Relaxed structures from a DFT study of ZnMe2 adsorbed on fluorinated monoclinic HfO2(-111), with 18.3 F per nm²

They can include metastable forms and reference structures, such as a clean host or a free molecule. Learned potentials proposed many of the starting structures, and made any amorphous part.

A slab (C2F48H6Hf36O48Zn), relaxed in r2SCAN+rVV10 with the first 48 atoms held:
141
Lattice="11.8704 0 0 -4.9449 11.0328 0 0 0 32" pbc="T T F"
F 9.338 1.95 5.002
F 3.736 5.632 5
F -1.868 9.308 5
F 0.893 5.012 5.549
F 6.496 1.331 5.55
F 7.156 8.689 5.55
F 2.478 2.905 5.79
F 8.741 6.584 5.793
F 3.136 10.257 5.793
F -0.059 2.375 5.91
F 6.208 6.051 5.912
F 0.603 9.726 5.913
F 7.902 3.656 6.112
F 2.297 7.333 6.113
F -3.308 11.009 6.113
F 10.588 0.273 6.436
F 4.982 3.952 6.436
F -0.624 7.63 6.437
O 4.238 0.622 6.831
Hf 9.644 2.478 6.787
O -1.368 4.301 6.831
Hf 4.039 6.155 6.787
O 4.898 7.978 6.832
Hf -1.566 9.832 6.787
Hf 6.326 0.195 7.047
Hf 0.721 3.875 7.045
Hf 6.986 7.552 7.046
Hf 3.796 2.488 7.232
Hf -1.809 6.166 7.234
Hf 4.457 9.844 7.234
F 8.348 0.873 7.5
F 2.743 4.551 7.499
F -2.862 8.229 7.502
Hf 0.484 0.349 7.714
Hf 6.749 4.027 7.713
Hf 1.143 7.705 7.713
F 1.806 2.053 7.871
O 5.873 2.157 7.941
F 8.072 5.729 7.873
O 0.267 5.835 7.941
F 2.467 9.407 7.875
O 6.533 9.512 7.942
O -0.677 2.062 8.205
O 5.588 5.74 8.205
O -0.017 9.419 8.206
O 8.494 3.226 8.455
O 2.889 6.904 8.455
O -2.716 10.583 8.455
O 3.811 2.912 9.171
O -1.794 6.592 9.171
O 4.472 10.269 9.174
O 6.602 0.202 9.482
O 0.996 3.879 9.478
O 7.26 7.558 9.478
O 0.211 0.251 9.816
O 6.476 3.927 9.815
O 0.871 7.606 9.815
Hf 5.504 1.972 10.09
Hf -0.102 5.649 10.088
Hf 6.163 9.327 10.091
O 4.211 0.419 10.27
Hf -0.293 2.311 10.297
O -1.395 4.096 10.263
Hf 5.972 5.988 10.296
O 4.871 7.775 10.271
Hf 0.369 9.666 10.299
O 9.632 1.684 10.538
Hf 8.53 3.471 10.512
O 4.024 5.361 10.532
Hf 2.924 7.148 10.513
O -1.579 9.039 10.536
Hf -2.68 10.825 10.513
Hf 8.343 0.13 10.72
Hf 2.738 3.808 10.715
Hf -2.867 7.485 10.714
O 1.76 1.851 10.988
O 8.023 5.53 10.983
O 2.422 9.204 10.989
O 7.246 1.902 11.336
O 1.638 5.58 11.332
O -3.966 9.257 11.333
O 4.432 2.867 11.638
O -1.175 6.539 11.637
O 5.091 10.217 11.646
O -0.26 2.561 12.352
O 5.997 6.221 12.352
O 0.4 9.906 12.353
O 2.651 0.049 12.605
O 8.923 3.741 12.601
O 3.309 7.397 12.607
F 0.169 0.057 12.928
O 2.367 3.621 12.856
F 6.44 3.723 12.944
O -3.24 7.294 12.852
F 0.828 7.403 12.937
O 3.025 10.968 12.858
Hf 1.494 1.757 13.084
Hf 7.754 5.436 13.084
Hf 2.15 9.108 13.09
F 5.487 1.216 13.307
F -0.112 4.896 13.314
F 6.156 8.56 13.305
Hf 4.444 3.283 13.577
Hf -1.164 6.958 13.575
Hf 5.109 10.637 13.581
Hf 7.513 1.888 13.762
Hf 1.915 5.58 13.757
Hf -3.69 9.251 13.759
O 9.605 1.475 13.938
Hf -1.416 3.3 14.025
O 4.002 5.15 13.974
Hf 4.854 6.975 14.037
O -1.6 8.828 13.958
Hf -0.75 10.653 14.037
F 3.248 1.827 14.378
F -2.358 5.503 14.384
F 3.917 9.178 14.378
F 0.325 2.102 14.688
F 6.602 5.798 14.692
F 0.992 9.467 14.693
F 8.324 3.371 14.907
F 2.708 7.065 14.908
F -2.885 10.735 14.906
F 5.774 2.86 15.014
F 0.166 6.545 15.013
F 6.481 10.193 14.99
F 7.322 0.734 15.238
F 1.738 4.431 15.246
F 8.034 8.093 15.246
F 4.51 0.144 15.82
F -1.074 3.826 15.812
F 5.177 7.511 15.816
H 4.785 10.976 16.738
H 9.257 1.652 16.859
H 2.364 1.177 17.156
C 9.878 0.871 17.302
H 1.863 2.873 17.262
Zn -0.143 1.383 17.445
C 1.695 1.873 17.668
H 9.47 0.678 18.298
H 1.984 1.887 18.722

A slab (C2F48H6Hf36O48Zn), relaxed in r2SCAN+rVV10 with the first 48 atoms held:
141
Lattice="11.8704 0 0 -4.9449 11.0328 0 0 0 32" pbc="T T F"
F 9.338 1.95 5.002
F 3.736 5.632 5
F -1.868 9.308 5
F 0.893 5.012 5.549
F 6.496 1.331 5.55
F 7.156 8.689 5.55
F 2.478 2.905 5.79
F 8.741 6.584 5.793
F 3.136 10.257 5.793
F -0.059 2.375 5.91
F 6.208 6.051 5.912
F 0.603 9.726 5.913
F 7.902 3.656 6.112
F 2.297 7.333 6.113
F -3.308 11.009 6.113
F 10.588 0.273 6.436
F 4.982 3.952 6.436
F -0.624 7.63 6.437
O 4.238 0.622 6.831
Hf 9.644 2.478 6.787
O -1.368 4.301 6.831
Hf 4.039 6.155 6.787
O 4.898 7.978 6.832
Hf -1.566 9.832 6.787
Hf 6.326 0.195 7.047
Hf 0.721 3.875 7.045
Hf 6.986 7.552 7.046
Hf 3.796 2.488 7.232
Hf -1.809 6.166 7.234
Hf 4.457 9.844 7.234
F 8.348 0.873 7.5
F 2.743 4.551 7.499
F -2.862 8.229 7.502
Hf 0.484 0.349 7.714
Hf 6.749 4.027 7.713
Hf 1.143 7.705 7.713
F 1.806 2.053 7.871
O 5.873 2.157 7.941
F 8.072 5.729 7.873
O 0.267 5.835 7.941
F 2.467 9.407 7.875
O 6.533 9.512 7.942
O -0.677 2.062 8.205
O 5.588 5.74 8.205
O -0.017 9.419 8.206
O 8.494 3.226 8.455
O 2.889 6.904 8.455
O -2.716 10.583 8.455
O 3.811 2.912 9.17
O -1.794 6.591 9.17
O 4.472 10.268 9.176
O 6.603 0.202 9.484
O 0.996 3.878 9.475
O 7.26 7.56 9.48
O 0.211 0.25 9.817
O 6.476 3.927 9.815
O 0.871 7.607 9.815
Hf 5.504 1.973 10.089
Hf -0.1 5.648 10.087
Hf 6.162 9.328 10.094
O 4.211 0.42 10.27
Hf -0.293 2.312 10.296
O -1.395 4.097 10.261
Hf 5.973 5.989 10.296
O 4.871 7.775 10.276
Hf 0.369 9.667 10.299
O 9.631 1.684 10.537
Hf 8.53 3.472 10.513
O 4.026 5.361 10.531
Hf 2.923 7.145 10.512
O -1.578 9.04 10.536
Hf -2.679 10.826 10.513
Hf 8.344 0.131 10.723
Hf 2.738 3.809 10.714
Hf -2.865 7.484 10.713
O 1.761 1.852 10.987
O 8.021 5.53 10.984
O 2.424 9.203 10.989
O 7.245 1.902 11.338
O 1.637 5.579 11.327
O -3.964 9.258 11.335
O 4.431 2.868 11.635
O -1.171 6.537 11.636
O 5.09 10.221 11.652
O -0.26 2.565 12.351
O 5.997 6.221 12.354
O 0.402 9.912 12.351
O 2.645 0.046 12.609
O 8.924 3.741 12.6
O 3.303 7.387 12.609
O -3.235 7.291 12.845
F 0.166 0.065 12.922
O 2.367 3.625 12.856
F 6.438 3.724 12.941
F 0.83 7.404 12.937
O 3.026 10.97 12.865
Hf 1.49 1.763 13.084
Hf 7.755 5.435 13.087
Hf 2.149 9.109 13.083
F 5.482 1.222 13.308
F -0.107 4.895 13.32
F 6.16 8.558 13.295
Hf 4.441 3.285 13.574
Hf -1.16 6.954 13.573
Hf 5.113 10.64 13.589
Hf -3.678 9.254 13.738
Hf 7.513 1.895 13.756
Hf 1.919 5.581 13.766
O 9.603 1.477 13.945
O -1.588 8.826 13.945
Hf -1.415 3.302 14.031
O 4.007 5.153 13.976
Hf 4.858 6.978 14.033
Hf -0.748 10.655 14.042
F 3.244 1.829 14.379
F -2.357 5.505 14.384
F 3.924 9.159 14.354
F 0.33 2.107 14.69
F 6.6 5.803 14.694
F 0.999 9.472 14.691
F 8.313 3.381 14.899
F 2.723 7.06 14.921
F -2.867 10.72 14.914
F 5.759 2.876 15.017
F 0.177 6.544 15.012
F 6.517 10.177 14.973
F 7.294 0.758 15.239
F 8.047 8.085 15.222
F 1.753 4.428 15.254
F 4.516 0.15 15.823
F -1.096 3.816 15.818
F 5.199 7.546 15.813
H 4.115 10.516 16.433
H 10.21 0.819 16.724
C 4.785 10.973 17.17
Zn 6.119 9.711 17.749
H 7.337 7.529 17.94
H 9.079 0.308 17.966
H -3.396 8.875 18.04
C 7.489 8.526 18.359
H 7.502 8.442 19.448

A slab (C2F48H6Hf36O48Zn), relaxed in r2SCAN+rVV10 with the first 48 atoms held:
141
Lattice="11.8704 0 0 -4.9449 11.0328 0 0 0 32" pbc="T T F"
F 9.338 1.95 5.002
F 3.736 5.632 5
F -1.868 9.308 5
F 0.893 5.012 5.549
F 6.496 1.331 5.55
F 7.156 8.689 5.55
F 2.478 2.905 5.79
F 8.741 6.584 5.793
F 3.136 10.257 5.793
F -0.059 2.375 5.91
F 6.208 6.051 5.912
F 0.603 9.726 5.913
F 7.902 3.656 6.112
F 2.297 7.333 6.113
F -3.308 11.009 6.113
F 10.588 0.273 6.436
F 4.982 3.952 6.436
F -0.624 7.63 6.437
O 4.238 0.622 6.831
Hf 9.644 2.478 6.787
O -1.368 4.301 6.831
Hf 4.039 6.155 6.787
O 4.898 7.978 6.832
Hf -1.566 9.832 6.787
Hf 6.326 0.195 7.047
Hf 0.721 3.875 7.045
Hf 6.986 7.552 7.046
Hf 3.796 2.488 7.232
Hf -1.809 6.166 7.234
Hf 4.457 9.844 7.234
F 8.348 0.873 7.5
F 2.743 4.551 7.499
F -2.862 8.229 7.502
Hf 0.484 0.349 7.714
Hf 6.749 4.027 7.713
Hf 1.143 7.705 7.713
F 1.806 2.053 7.871
O 5.873 2.157 7.941
F 8.072 5.729 7.873
O 0.267 5.835 7.941
F 2.467 9.407 7.875
O 6.533 9.512 7.942
O -0.677 2.062 8.205
O 5.588 5.74 8.205
O -0.017 9.419 8.206
O 8.494 3.226 8.455
O 2.889 6.904 8.455
O -2.716 10.583 8.455
O 3.811 2.914 9.17
O -1.793 6.589 9.175
O 4.472 10.268 9.171
O 6.6 0.202 9.477
O 0.995 3.881 9.479
O 7.265 7.558 9.485
O 0.212 0.248 9.816
O 6.476 3.929 9.815
O 0.87 7.606 9.816
Hf 5.503 1.973 10.088
Hf -0.1 5.65 10.094
Hf 6.161 9.327 10.091
O 4.209 0.42 10.264
Hf -0.293 2.311 10.296
O -1.393 4.097 10.274
Hf 5.975 5.988 10.299
O 4.872 7.774 10.267
Hf 0.367 9.666 10.296
O 9.629 1.684 10.531
Hf 8.529 3.47 10.513
O 4.028 5.362 10.537
Hf 2.925 7.148 10.514
O -1.581 9.039 10.535
Hf -2.679 10.826 10.51
Hf 8.342 0.132 10.715
Hf 2.739 3.809 10.715
Hf -2.864 7.48 10.721
O 1.759 1.852 10.984
O 8.027 5.525 10.99
O 2.42 9.208 10.986
O 7.242 1.903 11.331
O 1.641 5.581 11.333
O -3.965 9.255 11.343
O 4.43 2.861 11.637
O 5.09 10.223 11.636
O -1.172 6.54 11.652
O 0.399 9.918 12.349
O -0.27 2.536 12.351
O 6.007 6.231 12.353
O 2.65 0.052 12.602
O 8.913 3.719 12.607
O 3.316 7.412 12.604
F 0.17 0.045 12.939
O 2.365 3.615 12.853
F 6.431 3.725 12.942
O -3.239 7.288 12.86
F 0.831 7.416 12.931
O 3.024 10.98 12.855
Hf 1.486 1.758 13.083
Hf 7.755 5.429 13.091
Hf 2.152 9.115 13.082
F 5.492 1.216 13.319
F -0.107 4.871 13.297
F 6.142 8.579 13.307
Hf 4.439 3.281 13.575
Hf -1.149 6.958 13.591
Hf 5.099 10.642 13.578
Hf -3.691 9.252 13.718
Hf 7.518 1.903 13.764
Hf 1.914 5.568 13.771
O -1.604 8.832 13.922
O 9.601 1.477 13.977
Hf -1.411 3.298 14.037
O 4.009 5.152 13.955
Hf 4.855 6.979 14.036
Hf -0.753 10.655 14.026
F 3.248 1.818 14.378
F -2.346 5.498 14.377
F 3.901 9.19 14.382
F 0.336 2.121 14.691
F 6.602 5.797 14.695
F 0.992 9.479 14.688
F 8.306 3.395 14.908
F 2.729 7.055 14.909
F -2.896 10.72 14.898
F 5.764 2.865 15.018
F 0.238 6.483 14.979
F 6.413 10.237 15.018
F 1.788 4.395 15.249
F 7.965 8.129 15.224
F 7.344 0.755 15.254
F 4.483 0.13 15.829
F -1.092 3.828 15.818
F 5.175 7.511 15.817
H -1.93 7.444 16.535
H -0.412 8.387 16.622
C -1.336 8.134 17.146
H 0.531 0.123 17.571
H 1.994 1.109 17.645
Zn -2.367 9.701 17.587
C 1.521 0.201 18.028
H -1.044 7.574 18.038
H 1.384 0.322 19.104
